Relaxed structures from a DFT study of these cases:
- (2,4-dimethylpentadienyl)(ethylcyclopentadienyl)ruthenium adsorbed on a full inhibitor layer of butylphosphonic acid (bound by BuPO3H2 + OH* → PC4H10O3* + H2O; 3.4 per nm²) on amorphous SiO2 with 4.1 OH per nm²
- the reaction [C4H9O3P]H* + Ru(EtCp)(dmpd) → [C4H9O3P]Ru(EtCp)* + Hdmpd (Ru(EtCp)(dmpd) = (2,4-dimethylpentadienyl)(ethylcyclopentadienyl)ruthenium) at a full inhibitor layer of butylphosphonic acid (bound by BuPO3H2 + OH* → PC4H10O3* + H2O; 3.4 per nm²) on amorphous SiO2 with 4.1 OH per nm²
- the reaction O-H* + Ru(EtCp)(dmpd) → O-Ru(EtCp)* + Hdmpd (Ru(EtCp)(dmpd) = (2,4-dimethylpentadienyl)(ethylcyclopentadienyl)ruthenium) at a full inhibitor layer of butylphosphonic acid (bound by BuPO3H2 + OH* → PC4H10O3* + H2O; 3.4 per nm²) on amorphous SiO2 with 4.1 OH per nm²
- (2,4-dimethylpentadienyl)(ethylcyclopentadienyl)ruthenium adsorbed on a full inhibitor layer of butylphosphonic acid (bound by BuPO3H2 + OH* → PC4H10O3* + H2O; 3.4 per nm²), less one molecule per cell, on amorphous SiO2 with 4.1 OH per nm²
- the reaction [C4H9O3P]H* + Ru(EtCp)(dmpd) → [C4H9O3P]Ru(EtCp)* + Hdmpd (Ru(EtCp)(dmpd) = (2,4-dimethylpentadienyl)(ethylcyclopentadienyl)ruthenium) at a full inhibitor layer of butylphosphonic acid (bound by BuPO3H2 + OH* → PC4H10O3* + H2O; 3.4 per nm²), less one molecule per cell, on amorphous SiO2 with 4.1 OH per nm²
- the reaction O-H* + Ru(EtCp)(dmpd) → O-Ru(EtCp)* + Hdmpd (Ru(EtCp)(dmpd) = (2,4-dimethylpentadienyl)(ethylcyclopentadienyl)ruthenium) at a full inhibitor layer of butylphosphonic acid (bound by BuPO3H2 + OH* → PC4H10O3* + H2O; 3.4 per nm²), less one molecule per cell, on amorphous SiO2 with 4.1 OH per nm²

They can include metastable forms and reference structures, such as a clean host or a free molecule. Learned potentials proposed many of the starting structures, and made any amorphous part.

A slab (C30H68O68P4RuSi29), relaxed in r2SCAN+rVV10 with the first 34 atoms held:
200
Lattice="12.0481 0 0 -0.1842 12.0409 0 0 0 32.5" pbc="T T F"
H 6.495 8.504 6
H 1.397 2.37 6.221
H 5.891 4.253 6.189
H 11.44 11.547 6.236
O 0.269 11.591 6.618
O 0.771 2.226 6.933
O 8.161 3.645 7.092
H 10.633 4.226 7.212
Si 6.606 3.958 7.436
Si 6.571 8.685 7.449
Si 0.771 0.764 7.654
O 7.192 10.182 7.744
H 2.94 4.14 7.884
Si 9.444 3.98 8.027
O 5.941 2.668 8.148
O 7.549 7.546 8.092
O 5.076 8.57 8.086
O 2.237 0.405 8.21
O 6.488 5.182 8.481
O 9.145 0.083 8.704
O 11.695 0.874 8.784
O 9.067 5.368 8.81
O 3.884 10.753 8.875
O 9.703 2.679 8.951
Si 7.654 6.183 8.968
Si 7.948 10.878 9.001
Si 3.326 0.06 9.347
Si 10.2 1.178 9.301
Si 4.285 9.267 9.312
O 8.806 9.659 9.647
O 2.968 8.441 9.835
O 6.863 11.426 10.101
O 5.329 9.28 10.562
O 2.308 11.819 10.685
Si 2.998 4.3 9.329
O 2.973 5.894 9.472
O 4.467 1.17 9.661
Si 5.35 2.526 9.658
O 4.372 3.758 9.983
O 1.797 3.581 10.145
O 7.335 6.45 10.529
Si 2.846 7.027 10.586
O 6.523 2.656 10.783
O 10.338 1.107 10.903
Si 9.192 9.487 11.217
O 1.415 6.807 11.327
O 11.727 3.3 11.54
O 10.677 10.024 11.478
O 4.145 7.025 11.568
Si 1.297 3.315 11.666
O 9.016 7.981 11.748
Si 7.09 11.496 11.705
O 9.033 3.179 11.777
Si 10.456 2.381 11.912
Si 4.987 8.384 11.917
O 7.915 0.884 12.047
Si 7.59 2.459 11.982
Si 7.693 7.067 11.976
Si 2.008 0.291 12.134
O 8.181 10.384 12.104
O 1.951 1.921 12.212
O 0.328 11.805 12.357
O 6.423 7.943 12.52
O 1.721 4.568 12.636
O 5.843 11.307 12.712
Si 1.195 6.106 12.781
Si 11.429 10.59 12.787
O 3.992 9.234 12.869
O 8.064 5.937 13.052
O 0.24 9.329 13.316
O 2.758 11.616 13.25
O 10.785 1.813 13.377
O 11.737 6.092 13.407
O 7.027 2.822 13.474
H 5.612 4.463 13.843
O 1.95 7.171 13.77
Si 3.372 10.279 13.943
O 10.378 11.227 13.876
O 5.308 5.341 14.127
Si 10.295 0.711 14.429
Si 1.14 8.473 14.358
Si 5.941 11.307 14.37
H 7.999 10.403 14.506
O 9.195 4.137 14.59
Si 8.573 5.616 14.556
O 8.738 0.997 14.711
Si 7.383 1.881 14.786
O 6.198 0.794 14.861
O 2.266 9.511 14.865
O 7.12 10.337 14.889
O 4.553 10.719 14.931
Si 11.332 6.465 14.955
O 9.734 6.672 15.033
H 4.258 7.492 15.205
O 0.064 7.838 15.401
H 9.536 3.925 15.519
P 5.731 5.696 15.618
O 7.317 5.827 15.589
H 5.877 8.075 15.605
O 11.161 0.925 15.782
O 11.895 5.296 15.939
C 5.104 7.354 15.887
O 7.358 2.77 16.141
H 11.618 10.333 16.16
O 5.263 4.726 16.628
H 0.934 11.288 16.744
H 3.532 9.322 16.95
O 10.032 3.924 16.973
C -0.038 10.871 17.029
H 6.075 9.874 17.057
P 11.115 0.244 17.23
P 11.391 4.484 17.22
H 5.101 3.138 17.267
C 4.643 7.52 17.343
O 0.453 3.428 17.431
O 9.509 11.684 17.395
H 3.818 6.825 17.502
H 8.873 0.222 17.588
P 6.966 2.234 17.6
O 5.397 2.258 17.618
C 4.217 8.94 17.709
O 7.504 0.871 17.842
H 0.09 2.52 17.767
H 0.754 9.086 17.869
C 5.383 9.901 17.9
H 5.442 7.198 18.021
H 5.045 10.934 18.004
H 9.003 7.191 18.073
O 11.547 1.245 18.239
H 2.098 5.255 18.157
H 11.351 6.663 18.203
H 7.554 8.177 18.244
C 0.113 9.909 18.208
H 7.174 4.434 18.413
H 11.189 9.466 18.449
C 11.395 5.644 18.605
H 1.82 6.922 18.646
H 3.637 8.886 18.639
H 8.628 3.474 18.697
C 7.537 3.46 18.755
C 8.247 7.535 18.788
H 5.952 9.65 18.8
C 1.867 5.891 19.018
H 8.491 10.155 19.036
H 10.445 5.479 19.119
H 7.711 6.649 19.136
H 1.623 11.082 19.203
C 0.717 10.524 19.466
C 0.509 5.508 19.589
H 3.953 5.975 19.633
C 8.894 8.252 19.942
C 8.933 9.68 19.906
H 0.02 11.253 19.888
H 8.485 0.181 20.039
H 0.55 4.48 19.962
C 2.971 5.761 20.059
H 1.839 8.794 20.145
C 7.047 3.133 20.168
H 5.952 3.156 20.198
H 6.204 11.743 20.192
H 7.343 2.113 20.43
H 4.391 10.048 20.394
H 4.837 0.497 20.473
H 3.003 4.745 20.461
H 0.288 6.146 20.452
C 1.043 9.456 20.499
H 10.113 0.492 20.646
H 0.164 8.838 20.702
H 2.807 6.444 20.897
C 5.4 11.877 20.916
C 8.99 12.007 20.854
H 7.276 5.114 20.973
H 5.29 7.65 20.957
C 9.258 10.535 21
H 8.703 4.105 21.127
H 9.087 6.486 21.117
C 9.363 7.537 21.088
C 7.61 4.096 21.205
C 4.787 10.534 21.288
H 1.368 9.893 21.444
H 10.338 7.726 21.517
Ru 7.896 8.988 21.712
H 6 0.339 21.793
H 8.768 0.376 21.782
C 5.78 8.178 21.764
H 3.923 10.7 21.944
C 5.705 9.584 21.991
C 9.711 10.004 22.25
H 10.559 9.337 22.314
C 7.202 3.723 22.623
H 6.115 3.753 22.742
C 6.573 7.59 22.79
H 7.533 2.711 22.867
H 6.814 6.543 22.885
H 9.672 10.711 23.076
C 6.493 9.861 23.153
H 7.64 4.399 23.36
H 6.626 10.832 23.607
C 7.012 8.623 23.664
H 7.612 8.495 24.552

A slab (C30H68O68P4RuSi29), relaxed in r2SCAN+rVV10 with the first 34 atoms held:
200
Lattice="12.0481 0 0 -0.1842 12.0409 0 0 0 32.5" pbc="T T F"
H 6.495 8.504 6
H 1.397 2.37 6.221
H 5.891 4.253 6.189
H 11.44 11.547 6.236
O 0.269 11.591 6.618
O 0.771 2.226 6.933
O 8.161 3.645 7.092
H 10.633 4.226 7.212
Si 6.606 3.958 7.436
Si 6.571 8.685 7.449
Si 0.771 0.764 7.654
O 7.192 10.182 7.744
H 2.94 4.14 7.884
Si 9.444 3.98 8.027
O 5.941 2.668 8.148
O 7.549 7.546 8.092
O 5.076 8.57 8.086
O 2.237 0.405 8.21
O 6.488 5.182 8.481
O 9.145 0.083 8.704
O 11.695 0.874 8.784
O 9.067 5.368 8.81
O 3.884 10.753 8.875
O 9.703 2.679 8.951
Si 7.654 6.183 8.968
Si 7.948 10.878 9.001
Si 3.326 0.06 9.347
Si 10.2 1.178 9.301
Si 4.285 9.267 9.312
O 8.806 9.659 9.647
O 2.968 8.441 9.835
O 6.863 11.426 10.101
O 5.329 9.28 10.562
O 2.308 11.819 10.685
Si 3.006 4.301 9.329
O 2.998 5.895 9.466
O 4.469 1.166 9.661
Si 5.353 2.521 9.659
O 4.376 3.752 9.985
O 1.8 3.592 10.146
O 7.321 6.453 10.523
Si 2.851 7.025 10.579
O 6.524 2.643 10.788
O 10.33 1.101 10.903
Si 9.19 9.481 11.217
O 1.41 6.806 11.294
O 11.721 3.291 11.522
O 10.674 10.018 11.479
O 4.137 7.031 11.579
Si 1.29 3.317 11.662
O 9.013 7.972 11.741
Si 7.088 11.484 11.711
O 9.029 3.171 11.782
Si 10.454 2.375 11.909
Si 4.981 8.39 11.919
Si 7.591 2.443 11.984
Si 7.685 7.065 11.968
Si 2.003 0.293 12.133
O 7.919 0.87 12.056
O 8.176 10.37 12.104
O 1.952 1.926 12.209
O 0.315 11.821 12.337
O 6.417 7.94 12.518
O 1.683 4.577 12.635
Si 1.161 6.118 12.746
O 5.852 11.298 12.734
Si 11.428 10.6 12.778
O 3.99 9.245 12.87
O 8.049 5.919 13.029
O 11.684 6.15 13.321
O 0.261 9.355 13.304
O 2.735 11.608 13.259
O 10.787 1.818 13.377
O 7.03 2.798 13.482
H 5.779 4.262 13.826
O 1.918 7.166 13.751
O 10.382 11.231 13.874
Si 3.36 10.276 13.955
O 5.351 5.109 14.051
Si 10.315 0.714 14.434
Si 1.129 8.476 14.352
Si 5.939 11.291 14.394
Si 8.536 5.631 14.546
O 9.165 4.156 14.618
O 8.76 1.001 14.737
H 8.005 10.433 14.696
Si 7.397 1.871 14.805
O 6.222 0.776 14.892
Si 11.289 6.484 14.879
H 4.044 7.22 14.941
O 2.269 9.489 14.882
O 7.085 10.299 14.94
O 4.539 10.721 14.945
O 9.694 6.7 14.999
H 5.652 7.944 15.055
O 0.026 7.841 15.368
H 9.502 3.962 15.549
P 5.677 5.633 15.511
O 7.258 5.857 15.548
C 4.952 7.266 15.549
O 11.209 0.915 15.771
O 11.857 5.257 15.786
O 7.361 2.787 16.139
H 11.519 10.289 16.325
O 5.226 4.749 16.605
H 2.491 7.52 16.945
H 0.884 11.186 16.89
O 10.032 3.995 17.022
C 4.629 7.743 16.973
H 4.554 8.834 16.956
H 5.071 3.167 17.238
P 11.401 4.566 17.154
C -0.127 10.866 17.165
P 11.103 0.307 17.25
O 0.472 3.533 17.428
H 3.356 6.062 17.413
O 9.467 11.812 17.393
C 3.34 7.148 17.534
H 8.857 0.372 17.639
O 5.389 2.301 17.605
P 6.957 2.35 17.627
H 5.463 7.505 17.643
H 0.112 2.626 17.749
H 11.047 6.773 17.898
O 7.54 1.032 17.988
H 7.246 4.628 18.123
O 11.547 1.335 18.224
H 0.353 9.041 18.171
C 11.517 5.894 18.354
H 7.845 9.141 18.393
C -0.104 10.003 18.431
H 0.534 6.126 18.459
H 9.203 8.017 18.536
C 7.448 3.706 18.676
H 10.919 9.783 18.742
H 8.529 3.634 18.809
C 3.148 7.503 19
C 8.324 8.417 19.056
H 7.642 7.58 19.217
H 3.088 8.583 19.152
H 1.705 10.774 19.289
H 2.24 7.06 19.413
H 8.794 10.966 19.465
H 9.796 5.456 19.559
H 3.987 7.134 19.595
C 0.663 10.621 19.596
C 10.871 5.599 19.708
H 5.625 3.579 19.84
H 5.139 9.854 19.763
H 0.262 11.613 19.818
H 11.283 3.481 19.859
C 6.699 3.697 20.012
H 5.889 0.524 20.117
H 6.582 5.828 20.218
H 10.971 6.493 20.334
H 3.406 0.201 20.379
C 11.458 4.395 20.437
C 8.724 9.032 20.372
C 8.935 10.444 20.404
H 8.521 0.954 20.451
H 0.498 4.508 20.501
H 7.016 2.833 20.604
H 0.981 8.743 20.639
H 3.87 1.877 20.67
C 6.939 4.974 20.806
C 0.605 9.749 20.842
C 5.301 9.887 20.831
H 8.015 5.124 20.935
C 3.967 0.857 21.047
C 5.437 0.436 21.11
H 11.625 9.657 21.198
H 10.058 1.152 21.301
C 9.059 0.709 21.369
H 5.419 7.725 21.404
H 8.358 7.25 21.48
C 8.747 8.26 21.575
H 1.207 10.17 21.649
C 5.416 11.078 21.608
C 8.989 11.262 21.571
C 5.462 8.764 21.694
H 5.985 1.114 21.77
H 9.798 4.024 21.785
C 10.871 4.228 21.832
Ru 7.331 9.883 21.765
H 3.501 0.807 22.033
H 5.174 4.851 22.062
H 8.553 1.174 22.217
C 6.257 4.957 22.166
H 9.567 8.334 22.278
H 11.339 3.397 22.362
H 11.01 5.132 22.429
H 6.455 5.875 22.722
H 6.614 4.118 22.769
C 8.999 10.69 22.882
C 5.68 9.25 23.028
C 5.655 10.679 22.955
H 9.714 9.929 23.162
H 8.794 11.394 23.685
H 5.801 11.355 23.785
H 5.789 8.654 23.92

A slab (C16H48O68P4Si29), relaxed in r2SCAN+rVV10 with the first 34 atoms held:
165
Lattice="12.0481 0 0 -0.1842 12.0409 0 0 0 30" pbc="T T F"
H 6.495 8.504 6
H 1.397 2.37 6.221
H 5.891 4.253 6.189
H 11.44 11.547 6.236
O 0.269 11.591 6.618
O 0.771 2.226 6.933
O 8.161 3.645 7.092
H 10.633 4.226 7.212
Si 6.606 3.958 7.436
Si 6.571 8.685 7.449
Si 0.771 0.764 7.654
O 7.192 10.182 7.744
H 2.94 4.14 7.884
Si 9.444 3.98 8.027
O 5.941 2.668 8.148
O 7.549 7.546 8.092
O 5.076 8.57 8.086
O 2.237 0.405 8.21
O 6.488 5.182 8.481
O 9.145 0.083 8.704
O 11.695 0.874 8.784
O 9.067 5.368 8.81
O 3.884 10.753 8.875
O 9.703 2.679 8.951
Si 7.654 6.183 8.968
Si 7.948 10.878 9.001
Si 3.326 0.06 9.346
Si 10.2 1.178 9.301
Si 4.285 9.267 9.312
O 8.806 9.659 9.647
O 2.968 8.441 9.835
O 6.863 11.426 10.101
O 5.329 9.28 10.562
O 2.308 11.819 10.685
Si 3.001 4.296 9.331
O 2.988 5.891 9.467
O 4.469 1.166 9.66
Si 5.355 2.521 9.661
O 4.375 3.752 9.988
O 1.798 3.583 10.151
O 7.325 6.454 10.524
Si 2.854 7.024 10.579
O 6.527 2.643 10.787
O 10.34 1.103 10.903
Si 9.189 9.484 11.217
O 1.42 6.804 11.31
O 10.672 10.022 11.48
O 11.729 3.285 11.555
O 4.149 7.026 11.565
Si 1.298 3.31 11.672
O 9.017 7.977 11.745
Si 7.085 11.498 11.704
O 9.035 3.169 11.787
Si 10.456 2.366 11.926
Si 4.989 8.384 11.918
O 7.932 0.873 12.046
Si 7.593 2.447 11.99
Si 7.692 7.066 11.969
Si 2.007 0.287 12.136
O 8.162 10.368 12.107
O 1.961 1.919 12.217
O 0.321 11.812 12.349
O 6.43 7.949 12.519
O 1.714 4.57 12.638
O 5.833 11.335 12.711
Si 1.187 6.109 12.762
Si 11.427 10.595 12.785
O 4.002 9.231 12.88
O 8.063 5.923 13.03
O 0.255 9.344 13.312
O 2.744 11.599 13.255
O 10.778 1.794 13.392
O 11.715 6.119 13.354
O 7.016 2.796 13.477
H 5.45 4.573 13.749
O 1.939 7.166 13.762
O 10.368 11.216 13.87
O 5.282 5.483 14.035
Si 3.37 10.27 13.954
H 7.906 10.261 14.265
Si 10.279 0.691 14.444
Si 1.137 8.47 14.355
Si 5.935 11.314 14.37
Si 8.565 5.598 14.534
O 9.199 4.128 14.566
O 8.731 1 14.732
Si 7.376 1.882 14.806
O 7.138 10.346 14.84
O 6.198 0.786 14.908
Si 11.319 6.462 14.91
O 2.273 9.491 14.88
O 4.549 10.725 14.939
O 9.722 6.657 15.018
H 4.205 7.546 15.375
O 0.045 7.831 15.381
H 9.565 3.9 15.481
P 5.703 5.74 15.547
O 7.293 5.809 15.548
H 5.872 8.121 15.51
O 11.144 0.872 15.8
O 11.912 5.27 15.845
C 5.15 7.402 15.907
O 7.361 2.808 16.131
H 11.322 10.186 16.327
O 5.177 4.733 16.488
H 0.79 11.041 16.619
O 10.12 3.83 16.913
H 6.286 9.941 17.049
P 11.472 4.42 17.122
H 3.761 9.345 17.148
C 11.879 10.766 17.07
P 11.147 0.249 17.273
H 5.106 3.205 17.267
O 0.567 3.397 17.281
C 4.93 7.558 17.42
P 7.017 2.428 17.647
O 9.525 11.822 17.599
O 5.449 2.377 17.688
H 0.245 2.48 17.659
H 4.169 6.833 17.708
H 8.93 0.415 17.796
C 4.512 8.964 17.848
H 5.843 7.274 17.958
H 0.417 8.946 18.011
C 5.678 9.938 17.954
O 7.62 1.138 18.055
H 7.241 4.733 18.05
H 2.202 5.186 18.058
H 11.466 6.591 18.124
H 5.342 10.961 18.128
O 11.765 1.24 18.193
C 0.057 9.931 18.332
C 11.493 5.57 18.519
C 7.537 3.84 18.606
H 8.627 3.817 18.633
H 1.957 6.833 18.622
H 4.013 8.891 18.821
H 6.337 9.662 18.781
H 11.148 9.759 18.836
H 2 10.729 18.77
C 1.978 5.784 18.945
H 10.542 5.412 19.035
C 1.064 10.531 19.305
C 0.61 5.401 19.498
H 4.057 5.829 19.602
H 0.704 11.501 19.658
H 0.64 4.363 19.842
H 5.836 3.808 19.937
C 6.927 3.851 20.008
C 3.069 5.578 19.99
H 1.718 8.641 20.145
H 7.036 5.985 20.212
H 3.096 4.534 20.311
H 0.4 6.015 20.381
C 1.332 9.606 20.484
H 7.239 2.956 20.557
C 7.329 5.098 20.786
H 8.42 5.137 20.872
H 2.888 6.194 20.875
H 0.417 9.416 21.05
H 2.065 10.034 21.169
H 5.606 5.139 22.098
C 6.696 5.149 22.169
H 6.987 6.049 22.711
H 6.996 4.286 22.768

A slab (C30H68O68P4RuSi29), relaxed in r2SCAN+rVV10 with the first 34 atoms held:
200
Lattice="12.0481 0 0 -0.1842 12.0409 0 0 0 32.5" pbc="T T F"
H 6.495 8.504 6
H 1.397 2.37 6.221
H 5.891 4.253 6.189
H 11.44 11.547 6.236
O 0.269 11.591 6.618
O 0.771 2.226 6.933
O 8.161 3.645 7.092
H 10.633 4.226 7.212
Si 6.606 3.958 7.436
Si 6.571 8.685 7.449
Si 0.771 0.764 7.654
O 7.192 10.182 7.744
H 2.94 4.14 7.884
Si 9.444 3.98 8.027
O 5.941 2.668 8.148
O 7.549 7.546 8.092
O 5.076 8.57 8.086
O 2.237 0.405 8.21
O 6.488 5.182 8.481
O 9.145 0.083 8.704
O 11.695 0.874 8.784
O 9.067 5.368 8.81
O 3.884 10.753 8.875
O 9.703 2.679 8.951
Si 7.654 6.183 8.968
Si 7.948 10.878 9.001
Si 3.326 0.06 9.347
Si 10.2 1.178 9.301
Si 4.285 9.267 9.312
O 8.806 9.659 9.647
O 2.968 8.441 9.835
O 6.863 11.426 10.101
O 5.329 9.28 10.562
O 2.308 11.819 10.685
Si 3.025 4.313 9.331
O 3.056 5.906 9.507
O 4.468 1.163 9.656
Si 5.367 2.509 9.672
O 4.381 3.741 9.988
O 1.791 3.66 10.15
O 7.276 6.502 10.493
Si 2.84 7.041 10.6
O 6.508 2.61 10.829
O 10.323 1.094 10.901
Si 9.226 9.475 11.189
O 1.379 6.826 11.276
O 10.724 10.014 11.351
O 11.696 3.304 11.474
Si 1.257 3.355 11.648
O 4.11 7.07 11.65
O 9.045 7.964 11.709
Si 7.11 11.438 11.745
O 9.007 3.161 11.751
Si 10.434 2.386 11.883
Si 7.704 7.078 11.928
Si 7.587 2.408 12.027
Si 4.995 8.45 11.951
Si 1.998 0.352 12.106
O 7.922 0.835 12.069
O 8.237 10.353 12.087
O 1.964 1.985 12.184
O 0.288 11.929 12.227
O 6.425 7.927 12.525
Si 11.457 10.659 12.625
O 1.576 4.623 12.652
H 4.853 5.8 12.727
Si 1.032 6.157 12.718
O 8.145 5.861 12.871
O 3.982 9.28 12.899
O 5.962 11.157 12.856
O 0.36 9.45 13.116
O 5.442 5.167 13.181
O 2.678 11.646 13.25
O 11.534 6.214 13.254
O 10.786 1.863 13.36
O 7.157 2.725 13.558
O 10.397 11.243 13.713
O 1.773 7.187 13.752
Si 3.327 10.337 13.961
Si 1.052 8.569 14.27
Si 10.39 0.685 14.371
Si 8.446 5.551 14.415
O 9.237 4.168 14.592
Si 6.005 11.161 14.55
H 3.493 6.348 14.731
P 5.481 5.158 14.758
Si 11.103 6.641 14.78
O 8.898 0.987 14.86
Si 7.475 1.796 14.875
O 2.21 9.524 14.859
O 6.333 0.683 14.976
O 9.493 6.716 14.959
O 4.459 10.811 14.97
O 6.973 5.61 15.158
H 4.797 7.414 15.213
O 11.845 8.048 15.185
O 7.01 10.176 15.244
O 5.114 3.829 15.278
C 4.375 6.417 15.371
H 9.623 3.945 15.473
H 9.799 10.271 15.536
O 11.475 0.705 15.581
O 11.749 5.544 15.798
O 7.511 2.702 16.225
H 5.09 3.087 16.627
C 9.622 10.2 16.596
O 1.274 1.967 16.73
H 1.93 6.887 16.697
C 3.948 6.182 16.825
H 5.836 8.04 16.794
P 0.164 0.985 16.939
O 10.466 3.716 16.929
H 3.602 5.15 16.935
H 9.793 7.996 16.897
H 3.105 8.16 16.996
H 4.976 9.648 16.95
H 0.045 10.66 16.991
P 11.541 4.752 17.148
H 9.148 0.212 17.233
H 1.103 3.206 17.17
Ru 7.636 9.769 17.212
H 1.63 11.406 17.209
C 2.838 7.134 17.26
C 9.567 8.961 17.311
C 5.672 8.943 17.374
O 5.326 2.59 17.469
H 4.807 6.296 17.494
C 9.148 11.219 17.463
C 0.583 11.446 17.526
H 10.727 2.344 17.645
O 0.863 4.208 17.553
H 5.251 11.736 17.567
P 6.878 2.582 17.685
H 6.813 4.945 17.881
H 3.711 10.955 17.915
O 11.124 1.466 17.952
H 10.041 6.278 18.107
H 8.416 4.281 18.203
C 4.472 11.624 18.326
C 7.35 4.155 18.416
C 11.034 5.919 18.401
H 11.71 6.78 18.397
H 4.218 0.57 18.459
O 7.351 1.426 18.461
H 7.06 7.007 18.568
C 6.068 8.929 18.714
C 9.164 9.241 18.651
C 2.56 7.045 18.754
C 8.895 10.637 18.762
H 2.297 6.024 19.043
H 1.74 7.706 19.049
C 0.455 11.23 19.038
H 3.439 7.35 19.328
C 6.546 7.623 19.306
H 0.885 10.248 19.267
H 11.443 11.175 19.3
H 9.068 8.515 19.441
H 2.369 0.33 19.603
C 5.037 11.092 19.605
H 0.867 1.222 19.716
H 10.358 4.356 19.731
H 5.024 4.834 19.735
H 5.689 7.055 19.687
C 5.693 9.921 19.722
C 10.961 5.27 19.785
C 1.321 0.244 19.901
C 7.079 4.213 19.92
H 9.428 0.243 20.007
H 5.221 3.121 19.986
C 8.607 11.393 20.019
H 7.59 11.78 19.993
H 11.964 4.962 20.094
H 7.215 7.782 20.155
C 5.606 4.095 20.299
H 7.472 5.157 20.313
H 7.643 3.41 20.408
H 9.365 6.519 20.486
H 5.662 0.881 20.579
H 6.058 9.679 20.718
C 10.358 6.205 20.827
C 4.928 11.997 20.792
H 10.964 7.116 20.893
H 4.076 0.247 20.986
H 8.206 9.713 21.348
H 9.893 10.228 21.332
C 8.861 10.585 21.285
C 1.036 11.95 21.382
H 1.517 10.994 21.604
H 5.341 11.546 21.696
H -0.009 11.876 21.694
C 5.385 4.284 21.792
H 1.697 0.673 22
H 4.331 4.189 22.057
H 9.614 4.656 22.144
H 5.726 5.271 22.119
C 10.242 5.549 22.195
H 8.677 11.196 22.171
H 5.941 3.537 22.365
H 11.222 5.246 22.57
H 9.8 6.228 22.927
